Relaxed structures from a DFT study of interstitial O in a stack of monoclinic HfO2(010) between TiN(001) electrodes

They can include metastable forms and reference structures, such as a clean host or a free molecule. Learned potentials proposed many of the starting structures, and made any amorphous part.

A periodic cell (Hf56N60O113Ti60, net moment 1 μB), relaxed in r2SCAN:
289
Lattice="10.59 0 0 3.6134 10.0883 0 0.1023 0.1834 29.9502" pbc="T T T"
Ti 7.373 0.636 0.046
Ti 3.286 1.362 0.024
N 10.058 4.454 0.006
Ti 8.021 4.876 0.023
N 5.953 5.282 0.03
N 12.415 6.132 0.029
Ti 6.277 7.385 0.028
Ti 8.645 9.074 0.005
N 6.572 9.457 0.025
N 9.408 0.221 0.07
N 5.301 1.066 0.072
Ti 9.694 2.341 0.073
Ti 5.698 3.155 0.056
Ti 1.474 4.088 0.067
N 10.706 8.641 0.068
Ti 4.469 9.816 0.071
Ti 12.691 8.226 0.171
N 7.368 0.655 2.134
N 3.258 1.482 2.09
Ti 1.203 1.9 2.098
N 9.738 2.343 2.12
Ti 7.687 2.768 2.133
N 5.631 3.173 2.11
Ti 3.575 3.603 2.077
N 1.517 4.004 2.115
Ti 10.056 4.452 2.122
N 7.997 4.861 2.108
Ti 5.945 5.281 2.117
N 3.889 5.69 2.102
Ti 12.416 6.091 2.146
N 10.364 6.538 2.123
Ti 8.306 6.954 2.117
N 6.263 7.364 2.11
Ti 4.22 7.774 2.108
N 12.731 8.213 2.131
N 8.614 9.053 2.13
Ti 6.576 9.458 2.135
N 4.504 9.885 2.123
Ti 9.422 0.254 2.159
Ti 5.307 1.06 2.155
Ti 10.647 8.632 2.176
N 9.421 0.225 4.237
N 5.311 1.068 4.247
Ti 3.256 1.488 4.225
N 1.201 1.902 4.206
Ti 9.734 2.331 4.223
N 7.678 2.752 4.243
Ti 5.622 3.179 4.206
N 3.572 3.583 4.22
Ti 1.516 4.01 4.222
N 10.048 4.431 4.246
N 5.94 5.265 4.242
N 12.42 6.105 4.247
N 8.307 6.95 4.25
Ti 6.254 7.359 4.245
N 4.197 7.781 4.225
Ti 12.73 8.205 4.235
N 10.672 8.635 4.25
N 6.561 9.465 4.245
Ti 4.504 9.88 4.225
Ti 7.367 0.655 4.251
Ti 7.992 4.854 4.252
Ti 3.889 5.676 4.251
Ti 10.357 6.525 4.268
Ti 8.618 9.043 4.261
Ti 9.428 0.224 6.319
Ti 5.316 1.085 6.336
N 3.256 1.477 6.337
Ti 1.206 1.905 6.298
N 9.724 2.318 6.336
Ti 7.652 2.757 6.346
Ti 3.573 3.559 6.345
N 1.514 3.999 6.346
Ti 4.204 7.77 6.336
N 12.733 8.204 6.347
Ti 10.666 8.636 6.335
N 4.502 9.878 6.33
N 7.369 0.649 6.375
N 5.614 3.166 6.387
Ti 10.036 4.403 6.377
N 7.984 4.843 6.373
Ti 5.935 5.245 6.367
N 3.882 5.669 6.361
Ti 12.416 6.102 6.357
N 10.364 6.523 6.357
Ti 8.31 6.945 6.397
N 6.25 7.354 6.364
N 8.618 9.058 6.371
Ti 6.557 9.462 6.361
Ti 3.234 1.493 8.415
N 1.194 1.893 8.362
Ti 9.751 2.237 8.415
N 7.647 2.75 8.434
Ti 1.51 3.945 8.409
Ti 7.931 4.794 8.447
Ti 3.879 5.651 8.437
Ti 10.416 6.556 8.384
Ti 6.214 7.344 8.432
N 4.206 7.762 8.403
Ti 12.741 8.258 8.444
N 10.671 8.629 8.419
Ti 8.666 9.123 8.408
Ti 4.478 9.89 8.396
N 9.433 0.207 8.478
Ti 7.369 0.661 8.502
N 5.321 1.071 8.475
N 3.536 3.539 8.467
N 10.024 4.388 8.536
N 12.424 6.12 8.518
N 8.355 6.972 8.539
N 6.554 9.446 8.543
N 5.921 5.257 8.569
Ti 5.592 3.123 8.677
O 3.156 1.373 10.438
O 9.798 2.201 10.417
O 4.447 9.896 10.449
O 7.579 0.556 10.47
O 12.039 4.159 10.524
O 3.737 5.404 10.504
O 6.473 7.328 10.535
O 12.747 8.259 10.47
O 5.339 3.296 10.605
O 8.001 5.026 10.566
O 10.44 6.332 10.581
O 8.531 9.137 10.71
Hf 9.929 4.123 10.78
Hf 8.519 7.061 10.772
Hf 6.36 9.521 10.815
Hf 12.537 6.336 10.896
Hf 9.55 0.165 11.131
Hf 3.212 3.189 11.284
Hf 5.715 5.332 11.297
Hf 6.168 0.543 11.874
O 4.944 6.767 12.438
O 9.592 1.371 12.839
O 4.398 1.49 12.754
O 1.841 2.798 12.754
O 4.21 4.189 12.806
O 9.729 4.205 12.794
O 12.514 6.07 12.845
O 8.618 6.892 12.828
O 6.198 9.352 12.838
O 6.991 1.943 12.916
O 13.816 9.043 12.874
O 11.053 9.326 12.855
O 6.728 4.676 12.955
Hf 10.809 2.759 13.828
Hf 5.634 2.991 13.826
Hf 4.734 8.09 13.783
Hf 9.923 8.028 13.97
Hf 8.304 5.124 14.152
Hf 3.794 0.194 14.291
Hf 2.951 5.138 14.274
Hf 12.709 10.09 14.299
O 9.959 6.254 14.944
O 4.52 6.295 14.965
O 10.73 1.139 15.055
O 5.415 1.263 15.111
O 1.528 3.845 15.243
O 8.616 8.834 15.322
O 4.215 3.781 15.427
O 6.874 3.802 15.352
O 9.485 3.772 15.359
O 11.273 8.813 15.395
O 6 8.878 15.353
O 3.339 8.798 15.46
O 2.787 1.277 15.64
O 7.298 6.288 15.604
O 8.145 1.21 15.721
O 12.609 6.246 15.768
Hf 6.46 0.201 16.444
Hf 5.595 5.213 16.35
Hf 10.904 5.181 16.384
Hf 1.146 0.112 16.461
Hf 8.203 2.934 16.838
Hf 7.335 7.932 16.838
Hf 2.91 2.936 16.851
Hf 12.643 7.936 16.892
O 5.627 6.911 17.515
O 10.903 6.891 17.549
O 1.201 1.859 17.551
O 6.52 1.861 17.604
O 1.69 4.309 17.949
O 4.34 4.326 17.914
O 9.628 4.304 17.889
O 3.491 9.349 17.947
O 8.779 9.337 17.871
O 6.975 4.329 17.963
O 6.146 9.348 17.974
O 11.427 9.344 18.014
O 3.848 1.858 18.303
O 9.125 1.859 18.336
O 8.264 6.893 18.329
O 2.972 6.902 18.379
Hf 5.564 2.946 19.007
Hf 10.847 2.922 18.99
Hf 4.711 7.949 19.02
Hf 9.994 7.956 19
Hf 3.813 0.132 19.422
Hf 9.091 0.139 19.444
Hf 8.261 5.146 19.435
Hf 2.978 5.159 19.441
O 5.529 1.202 20.143
O 10.821 1.197 20.108
O 4.708 6.215 20.114
O 9.986 6.227 20.126
O 1.552 3.781 20.465
O 6.851 3.765 20.49
O 5.977 8.835 20.472
O 11.265 8.818 20.517
O 4.201 3.782 20.59
O 9.482 3.765 20.567
O 3.334 8.832 20.57
O 8.628 8.838 20.562
O 2.89 1.177 20.909
O 7.32 6.222 20.897
O 8.175 1.173 20.969
O 12.66 6.222 20.952
Hf 6.437 0.147 21.606
Hf 1.135 0.174 21.573
Hf 5.629 5.162 21.596
Hf 10.914 5.165 21.567
Hf 2.916 2.871 22.036
Hf 7.329 7.939 21.986
Hf 12.639 7.963 22.013
Hf 8.241 2.879 22.094
O 1.177 1.884 22.695
O 5.594 6.901 22.712
O 6.485 1.813 22.84
O 10.948 6.847 22.759
O 9.627 4.365 23.044
O 1.766 4.276 23.105
O 4.34 4.301 23.121
O 6.959 4.265 23.108
O 11.419 9.322 23.133
O 3.462 9.422 23.059
O 6.14 9.359 23.08
O 8.747 9.364 23.106
O 8.263 6.881 23.441
O 9.287 1.848 23.549
O 3.757 1.849 23.609
O 2.969 6.984 23.591
Hf 4.722 8.124 24.141
Hf 10.898 3.054 24.194
Hf 9.957 7.92 24.163
Hf 5.485 2.91 24.259
Hf 3.016 5.231 24.535
Hf 8.189 5.16 24.581
Hf 7.36 10.089 24.624
Hf 12.625 10.121 24.64
O 5.207 1.263 25.539
O 11.882 4.819 25.475
O 4.747 6.579 25.535
O 0.923 1.856 25.644
O 9.38 3.784 25.637
O 6.809 3.931 25.608
O 9.629 6.357 25.588
O 8.566 8.727 25.607
O 11.159 8.89 25.58
O 5.872 9.071 25.623
O 4.154 3.988 25.736
O 3.305 8.879 25.691
O 7.972 1.359 25.766
Hf 10.006 10.153 26.625
Hf 6.028 5.431 26.911
Hf 10.537 4.868 27.028
Hf 7.918 2.865 27.204
Hf 8.493 7.268 27.226
Hf 4.582 8.145 27.179
Hf 1.157 1.824 27.619
O 8.121 5.062 27.746
O 3.184 1.81 27.817
Hf 3.719 3.739 27.761
O 6.437 7.356 27.764
O 9.875 2.788 27.894
O 5.834 3.508 27.898
O 1.64 4.024 27.893
O 4.12 5.919 27.863
O 10.381 6.645 27.941
O 4.497 9.984 27.948
O 8.908 9.154 27.996
O 7.338 1.08 28.065
N 4.276 7.981 29.789
N 1.282 2.051 29.902
N 7.801 2.962 29.913
N 3.686 3.779 29.894
Ti 3.99 5.969 29.945
Ti 10.49 6.738 29.941
N 8.414 7.142 29.885

A periodic cell (Hf56N60O112Ti60), relaxed in r2SCAN:
288
Lattice="10.59 0 0 3.6134 10.0883 0 0.1023 0.1834 29.9502" pbc="T T T"
Ti 3.265 1.378 0.038
N 10.038 4.466 0.011
Ti 8.002 4.887 0.037
N 5.932 5.293 0.039
Ti 3.865 5.794 0.008
N 12.393 6.144 0.033
Ti 10.368 6.568 0.003
Ti 6.254 7.399 0.036
Ti 8.624 9.085 0.013
N 6.55 9.468 0.032
N 9.387 0.234 0.07
Ti 7.346 0.651 0.062
N 5.281 1.079 0.076
Ti 9.674 2.351 0.082
Ti 5.679 3.166 0.064
Ti 12.043 4.1 0.074
N 10.682 8.655 0.07
Ti 4.449 9.826 0.077
Ti 12.667 8.239 0.173
N 7.342 0.671 2.146
N 3.234 1.497 2.107
Ti 1.18 1.916 2.105
N 9.712 2.359 2.126
Ti 7.657 2.781 2.142
N 5.604 3.189 2.131
Ti 3.554 3.617 2.081
N 1.492 4.021 2.123
Ti 10.031 4.465 2.128
N 7.971 4.876 2.114
Ti 5.917 5.294 2.119
N 3.863 5.706 2.111
Ti 12.39 6.106 2.147
N 10.337 6.554 2.127
Ti 8.279 6.972 2.118
N 6.237 7.38 2.116
Ti 4.195 7.789 2.109
N 12.705 8.229 2.133
N 8.587 9.072 2.136
Ti 6.552 9.477 2.141
N 4.48 9.901 2.128
Ti 9.396 0.271 2.157
Ti 5.279 1.078 2.153
Ti 10.62 8.652 2.184
N 9.393 0.245 4.241
Ti 3.229 1.506 4.245
N 1.171 1.923 4.216
Ti 9.705 2.349 4.227
N 7.649 2.771 4.247
N 3.538 3.605 4.233
Ti 1.487 4.031 4.228
N 5.907 5.288 4.247
N 4.166 7.802 4.231
Ti 12.704 8.225 4.238
Ti 4.474 9.9 4.231
Ti 7.332 0.678 4.263
N 5.281 1.086 4.269
Ti 5.588 3.196 4.251
N 10.017 4.451 4.25
Ti 7.96 4.874 4.254
Ti 3.857 5.698 4.256
N 12.388 6.126 4.254
Ti 10.328 6.545 4.268
N 8.276 6.97 4.255
Ti 6.22 7.382 4.256
N 10.642 8.654 4.253
Ti 8.583 9.067 4.267
N 6.529 9.486 4.255
Ti 9.39 0.247 6.335
N 3.217 1.502 6.349
Ti 1.168 1.929 6.309
N 9.692 2.344 6.336
Ti 7.633 2.78 6.349
N 1.474 4.026 6.345
Ti 4.165 7.797 6.348
N 12.698 8.229 6.346
Ti 10.633 8.647 6.331
N 4.465 9.905 6.335
N 7.334 0.67 6.365
Ti 5.276 1.082 6.401
N 5.578 3.19 6.378
Ti 3.516 3.594 6.37
Ti 10.006 4.437 6.383
N 7.95 4.87 6.368
Ti 5.897 5.286 6.386
N 3.844 5.698 6.368
Ti 12.381 6.131 6.372
N 10.328 6.547 6.356
Ti 8.278 6.978 6.411
N 6.211 7.384 6.362
N 8.58 9.074 6.362
Ti 6.515 9.488 6.381
Ti 7.4 0.656 8.425
Ti 3.148 1.534 8.393
N 1.155 1.926 8.399
Ti 9.701 2.274 8.411
N 7.626 2.782 8.424
Ti 1.47 3.978 8.398
Ti 7.895 4.837 8.426
Ti 3.84 5.675 8.435
Ti 10.38 6.591 8.388
Ti 6.161 7.346 8.422
N 4.16 7.795 8.421
Ti 12.701 8.29 8.431
N 10.637 8.656 8.431
Ti 8.635 9.094 8.398
Ti 4.396 9.939 8.397
N 9.383 0.24 8.52
Ti 5.564 3.223 8.457
N 3.481 3.568 8.532
N 9.981 4.427 8.548
N 5.295 1.093 8.592
N 5.877 5.283 8.634
N 12.391 6.151 8.555
N 8.313 6.995 8.554
N 6.497 9.481 8.561
O 3.276 1.37 10.539
O 9.717 2.23 10.466
O 6.415 7.357 10.54
O 12.691 8.316 10.503
O 4.347 9.986 10.492
O 7.425 0.689 10.561
O 11.964 4.226 10.553
O 7.935 5.078 10.607
O 3.73 5.413 10.584
O 10.4 6.384 10.622
Hf 5.516 1.1 10.747
O 5.324 3.197 10.661
Hf 9.865 4.157 10.74
Hf 8.487 7.123 10.743
O 8.455 9.187 10.695
Hf 6.209 9.484 10.75
Hf 12.489 6.4 10.862
Hf 9.382 0.211 11.165
Hf 3.077 3.294 11.21
Hf 5.758 5.296 11.219
O 5.161 6.641 12.548
O 1.791 2.633 12.648
O 4.854 1.366 12.753
O 4.082 4.072 12.848
O 9.738 4.195 12.789
O 8.648 6.913 12.842
O 6.312 9.365 12.823
O 9.372 1.388 12.914
O 6.757 4.361 12.89
O 12.522 6.146 12.866
O 3.397 9.072 12.879
O 11.269 9.208 12.964
Hf 10.798 2.697 13.79
Hf 4.85 8.074 13.787
Hf 5.52 3.024 13.9
Hf 10.132 7.891 13.914
Hf 8.333 5.076 14.112
Hf 3.859 0.209 14.265
Hf 2.951 5.203 14.283
Hf 12.736 9.954 14.285
O 10.053 6.165 14.911
O 10.816 1.08 14.999
O 4.563 6.274 14.995
O 5.476 1.308 15.119
O 8.725 8.861 15.084
O 1.568 3.826 15.178
O 9.503 3.737 15.342
O 6.902 3.777 15.325
O 6.094 8.874 15.34
O 4.272 3.769 15.395
O 3.421 8.724 15.478
O 11.32 8.727 15.47
O 2.852 1.267 15.589
O 7.363 6.265 15.571
O 8.196 1.169 15.681
O 12.648 6.217 15.805
Hf 6.526 0.17 16.408
Hf 10.95 5.127 16.398
Hf 5.657 5.204 16.37
Hf 4.8 10.171 16.446
Hf 2.95 2.908 16.845
Hf 8.248 2.889 16.83
Hf 7.399 7.913 16.802
Hf 12.695 7.916 16.926
O 1.248 1.838 17.518
O 5.708 6.905 17.505
O 6.573 1.823 17.593
O 10.953 6.841 17.566
O 8.821 9.287 17.77
O 1.74 4.27 17.933
O 4.384 4.299 17.883
O 7.022 4.299 17.94
O 9.669 4.265 17.877
O 3.538 9.331 17.944
O 6.201 9.328 17.95
O 11.465 9.323 18.022
O 3.89 1.832 18.273
O 9.175 1.821 18.312
O 8.309 6.863 18.299
O 3.035 6.871 18.38
Hf 5.609 2.918 18.997
Hf 10.885 2.891 18.992
Hf 4.76 7.933 19.022
Hf 10.028 7.929 18.991
Hf 8.297 5.126 19.434
Hf 7.453 10.203 19.42
Hf 3.019 5.137 19.451
Hf 12.737 10.204 19.456
O 5.566 1.172 20.114
O 10.86 1.172 20.096
O 4.753 6.188 20.098
O 10.013 6.207 20.119
O 6.884 3.747 20.47
O 9.517 3.739 20.546
O 1.584 3.764 20.451
O 6.01 8.823 20.458
O 8.654 8.817 20.523
O 11.295 8.797 20.512
O 4.237 3.756 20.573
O 3.37 8.808 20.562
O 2.923 1.163 20.888
O 7.352 6.204 20.881
O 12.696 6.204 20.941
O 8.208 1.158 20.959
Hf 1.166 0.155 21.585
Hf 5.663 5.142 21.601
Hf 10.945 5.146 21.57
Hf 10.083 10.215 21.606
Hf 2.943 2.855 22.04
Hf 7.36 7.919 21.984
Hf 12.67 7.946 22.021
Hf 8.272 2.863 22.1
O 1.203 1.87 22.685
O 10.976 6.833 22.748
O 5.625 6.887 22.7
O 6.507 1.8 22.824
O 9.648 4.348 23.022
O 6.984 4.249 23.099
O 1.788 4.261 23.095
O 4.36 4.285 23.11
O 6.166 9.34 23.066
O 8.772 9.343 23.08
O 11.447 9.311 23.126
O 3.488 9.406 23.053
O 8.292 6.861 23.424
O 9.308 1.834 23.543
O 3.778 1.83 23.596
O 2.994 6.965 23.581
Hf 10.913 3.051 24.205
Hf 9.979 7.905 24.164
Hf 4.743 8.109 24.155
Hf 5.499 2.895 24.264
Hf 3.031 5.216 24.545
Hf 8.194 5.157 24.594
Hf 7.373 10.072 24.626
Hf 12.645 10.115 24.655
O 5.223 1.249 25.531
O 11.885 4.806 25.463
O 4.743 6.559 25.528
O 0.909 1.841 25.645
O 9.388 3.783 25.622
O 6.81 3.919 25.605
O 9.637 6.352 25.582
O 8.583 8.716 25.589
O 11.175 8.882 25.575
O 5.886 9.072 25.611
O 4.155 3.962 25.727
O 3.32 8.864 25.685
O 7.992 1.35 25.771
Hf 10.017 10.143 26.63
Hf 6.026 5.43 26.909
Hf 10.53 4.868 27.036
Hf 7.909 2.864 27.219
Hf 8.487 7.27 27.233
Hf 4.56 8.127 27.221
Hf 1.148 1.825 27.633
O 8.115 5.064 27.735
O 3.171 1.817 27.814
Hf 3.709 3.744 27.777
O 6.426 7.357 27.756
O 9.866 2.804 27.891
O 5.825 3.518 27.898
O 1.63 4.035 27.89
O 4.11 5.923 27.853
O 10.369 6.649 27.938
O 4.488 9.984 27.943
O 8.893 9.159 27.985
O 7.319 1.088 28.065
N 4.254 7.991 29.768
N 1.261 2.062 29.903
N 7.782 2.974 29.915
N 3.665 3.787 29.9
N 8.392 7.153 29.882

A periodic cell (Hf56N60O113Ti60), relaxed in HSE06:
289
Lattice="10.59 0 0 3.6134 10.0883 0 0.1023 0.1834 29.9502" pbc="T T T"
N 10.055 4.466 0.04
Ti 3.899 5.817 0.028
Ti 10.381 6.565 0.012
Ti 8.652 9.073 0.034
N 9.408 0.228 0.103
Ti 7.361 0.653 0.078
N 5.293 1.074 0.101
Ti 3.291 1.351 0.061
Ti 9.673 2.345 0.114
Ti 5.709 3.167 0.091
Ti 12.053 4.12 0.111
Ti 8.025 4.882 0.067
N 5.95 5.29 0.082
N 12.409 6.144 0.057
Ti 6.27 7.399 0.076
N 10.704 8.645 0.101
N 6.57 9.47 0.056
Ti 4.459 9.801 0.105
Ti 12.687 8.226 0.218
N 7.363 0.664 2.146
N 3.257 1.493 2.104
Ti 1.206 1.916 2.118
N 9.734 2.354 2.135
N 5.627 3.185 2.135
Ti 3.576 3.618 2.099
N 1.515 4.013 2.132
Ti 10.059 4.467 2.147
N 7.993 4.873 2.127
Ti 5.944 5.293 2.143
N 3.887 5.7 2.117
N 10.361 6.548 2.136
Ti 8.296 6.964 2.14
N 6.265 7.372 2.136
Ti 4.231 7.782 2.12
N 8.61 9.066 2.145
N 4.501 9.898 2.138
Ti 9.417 0.27 2.182
Ti 5.296 1.069 2.174
Ti 7.679 2.786 2.155
Ti 12.408 6.089 2.165
N 12.727 8.223 2.153
Ti 10.628 8.637 2.205
Ti 6.589 9.465 2.167
N 9.419 0.235 4.232
Ti 3.254 1.504 4.234
N 1.198 1.914 4.21
Ti 9.729 2.331 4.216
N 7.68 2.761 4.25
Ti 5.623 3.193 4.244
N 3.567 3.599 4.217
Ti 1.513 4.028 4.206
N 5.936 5.281 4.24
N 4.194 7.794 4.239
Ti 12.731 8.218 4.23
N 10.672 8.647 4.249
Ti 4.487 9.886 4.234
Ti 7.373 0.667 4.255
N 5.31 1.079 4.257
N 10.044 4.441 4.25
Ti 7.987 4.865 4.255
Ti 3.887 5.693 4.267
N 12.418 6.118 4.25
Ti 10.361 6.54 4.293
N 8.305 6.963 4.255
Ti 6.245 7.368 4.254
Ti 8.623 9.059 4.271
N 6.556 9.48 4.252
Ti 9.434 0.237 6.297
Ti 5.311 1.073 6.348
N 3.254 1.493 6.333
Ti 1.206 1.921 6.282
N 9.726 2.332 6.326
Ti 7.668 2.77 6.323
Ti 3.548 3.575 6.319
N 1.508 4.012 6.331
Ti 12.402 6.115 6.346
N 10.359 6.537 6.345
Ti 4.206 7.791 6.328
N 12.734 8.215 6.338
Ti 10.658 8.634 6.307
Ti 6.552 9.476 6.348
N 4.502 9.894 6.325
N 7.369 0.662 6.354
N 5.612 3.183 6.364
Ti 10.033 4.421 6.36
N 7.982 4.859 6.366
Ti 5.947 5.281 6.361
N 3.88 5.685 6.352
Ti 8.315 6.978 6.398
N 6.247 7.374 6.354
N 8.616 9.069 6.357
Ti 10.425 6.581 8.348
Ti 7.426 0.63 8.438
Ti 3.218 1.54 8.375
N 1.197 1.916 8.361
Ti 9.745 2.244 8.393
N 7.662 2.78 8.385
Ti 5.574 3.178 8.45
N 3.521 3.559 8.435
Ti 1.523 3.945 8.38
Ti 7.913 4.803 8.415
Ti 3.875 5.639 8.399
Ti 6.195 7.341 8.402
N 4.208 7.78 8.384
Ti 12.75 8.287 8.419
N 10.671 8.637 8.391
Ti 8.665 9.146 8.376
Ti 4.447 9.93 8.379
N 9.432 0.223 8.464
N 5.343 1.085 8.547
N 10.018 4.406 8.514
N 12.424 6.134 8.503
N 8.358 7.001 8.524
N 6.546 9.464 8.528
N 5.915 5.274 8.574
O 7.504 0.563 10.402
O 3.299 1.375 10.438
O 9.749 2.219 10.4
O 12.751 8.276 10.44
O 4.408 9.969 10.438
O 12.011 4.177 10.498
O 7.997 5.077 10.535
O 3.734 5.37 10.495
O 6.475 7.36 10.511
O 5.317 3.198 10.576
O 10.44 6.351 10.561
Hf 9.9 4.145 10.746
Hf 8.537 7.129 10.728
O 8.501 9.217 10.713
Hf 6.295 9.507 10.778
Hf 12.533 6.355 10.859
Hf 5.701 1.199 11.05
Hf 9.444 0.193 11.136
Hf 3.11 3.215 11.315
Hf 5.711 5.348 11.263
O 4.98 6.754 12.419
O 6.746 1.895 12.558
O 4.268 1.509 12.746
O 1.745 2.766 12.71
O 4.194 4.155 12.794
O 9.692 4.194 12.771
O 12.543 6.04 12.814
O 8.663 6.94 12.802
O 6.242 9.32 12.821
O 9.477 1.371 12.86
O 6.736 4.654 12.906
O 3.321 9.085 12.853
O 11.222 9.163 12.964
Hf 10.737 2.725 13.829
Hf 5.659 2.934 13.755
Hf 4.764 8.087 13.771
Hf 10.058 7.929 13.955
Hf 8.303 5.119 14.109
Hf 3.742 0.264 14.279
Hf 2.962 5.135 14.279
Hf 12.668 9.991 14.257
O 10.021 6.186 14.911
O 4.539 6.279 14.944
O 10.739 1.104 15.033
O 5.416 1.266 15.047
O 8.634 8.868 15.099
O 1.529 3.823 15.229
O 6.884 3.784 15.298
O 9.477 3.758 15.344
O 6.004 8.894 15.348
O 4.209 3.783 15.426
O 3.336 8.754 15.452
O 11.257 8.762 15.486
O 2.77 1.276 15.643
O 7.315 6.278 15.571
O 8.128 1.188 15.665
O 12.621 6.221 15.774
Hf 5.607 5.183 16.326
Hf 6.457 0.19 16.393
Hf 10.925 5.14 16.394
Hf 1.121 0.104 16.458
Hf 2.913 2.934 16.849
Hf 8.203 2.898 16.813
Hf 7.333 7.919 16.789
Hf 12.648 7.914 16.905
O 5.654 6.894 17.49
O 1.205 1.844 17.554
O 6.519 1.839 17.571
O 10.924 6.849 17.564
O 8.772 9.295 17.779
O 4.352 4.305 17.91
O 6.986 4.295 17.934
O 9.633 4.268 17.879
O 3.489 9.322 17.945
O 1.699 4.283 17.954
O 6.148 9.32 17.965
O 11.419 9.322 18.029
O 3.858 1.841 18.288
O 9.129 1.83 18.316
O 8.271 6.876 18.297
O 2.999 6.875 18.38
Hf 5.571 2.921 18.994
Hf 10.842 2.897 18.996
Hf 4.723 7.923 19.011
Hf 9.987 7.936 18.981
Hf 3.806 0.12 19.409
Hf 9.086 0.119 19.445
Hf 2.989 5.142 19.449
Hf 8.263 5.135 19.416
O 5.531 1.177 20.122
O 10.809 1.182 20.115
O 4.713 6.195 20.116
O 9.975 6.214 20.122
O 1.548 3.77 20.471
O 6.851 3.757 20.476
O 5.975 8.824 20.469
O 8.621 8.829 20.533
O 11.26 8.805 20.522
O 4.205 3.766 20.59
O 9.478 3.758 20.559
O 3.334 8.818 20.563
O 2.885 1.163 20.895
O 7.318 6.205 20.885
O 12.655 6.205 20.948
O 8.171 1.161 20.967
Hf 6.441 0.135 21.602
Hf 1.136 0.156 21.574
Hf 5.638 5.141 21.598
Hf 10.911 5.155 21.568
Hf 2.914 2.852 22.041
Hf 7.331 7.915 21.978
Hf 12.638 7.945 22.013
Hf 8.246 2.864 22.1
O 1.19 1.859 22.709
O 5.611 6.881 22.715
O 6.493 1.8 22.839
O 10.958 6.832 22.764
O 9.635 4.336 23.041
O 6.967 4.245 23.116
O 1.77 4.251 23.12
O 4.345 4.277 23.126
O 6.144 9.335 23.077
O 8.75 9.34 23.094
O 11.419 9.302 23.134
O 3.462 9.397 23.053
O 8.278 6.865 23.437
O 3.773 1.83 23.606
O 9.293 1.832 23.562
O 2.984 6.963 23.584
Hf 4.721 8.107 24.141
Hf 10.901 3.038 24.211
Hf 9.959 7.907 24.17
Hf 5.489 2.896 24.272
Hf 3.022 5.217 24.546
Hf 8.189 5.158 24.6
Hf 7.373 10.071 24.616
Hf 12.617 10.109 24.649
O 5.211 1.245 25.543
O 11.897 4.834 25.495
O 9.388 3.788 25.65
O 6.816 3.911 25.625
O 9.628 6.354 25.603
O 4.731 6.587 25.555
O 8.578 8.726 25.614
O 11.157 8.887 25.584
O 5.879 9.064 25.621
O 0.944 1.898 25.691
O 3.318 8.889 25.686
O 7.986 1.34 25.802
O 4.167 3.995 25.758
Hf 10.009 10.146 26.646
Hf 6.028 5.427 26.915
Hf 10.544 4.868 27.04
Hf 7.918 2.866 27.236
Hf 8.488 7.26 27.241
Hf 4.608 8.166 27.177
Hf 1.157 1.838 27.676
Hf 3.716 3.757 27.806
O 8.113 5.06 27.77
O 6.437 7.353 27.784
O 3.183 1.829 27.877
O 9.873 2.804 27.926
O 5.831 3.526 27.932
O 1.637 4.036 27.928
O 4.135 5.92 27.898
O 10.368 6.637 27.97
O 8.913 9.143 28.017
O 4.503 9.987 27.976
O 7.321 1.087 28.093
N 4.271 7.991 29.821
N 1.276 2.056 29.936
N 7.798 2.969 29.935
N 3.683 3.792 29.928
N 8.414 7.146 29.922
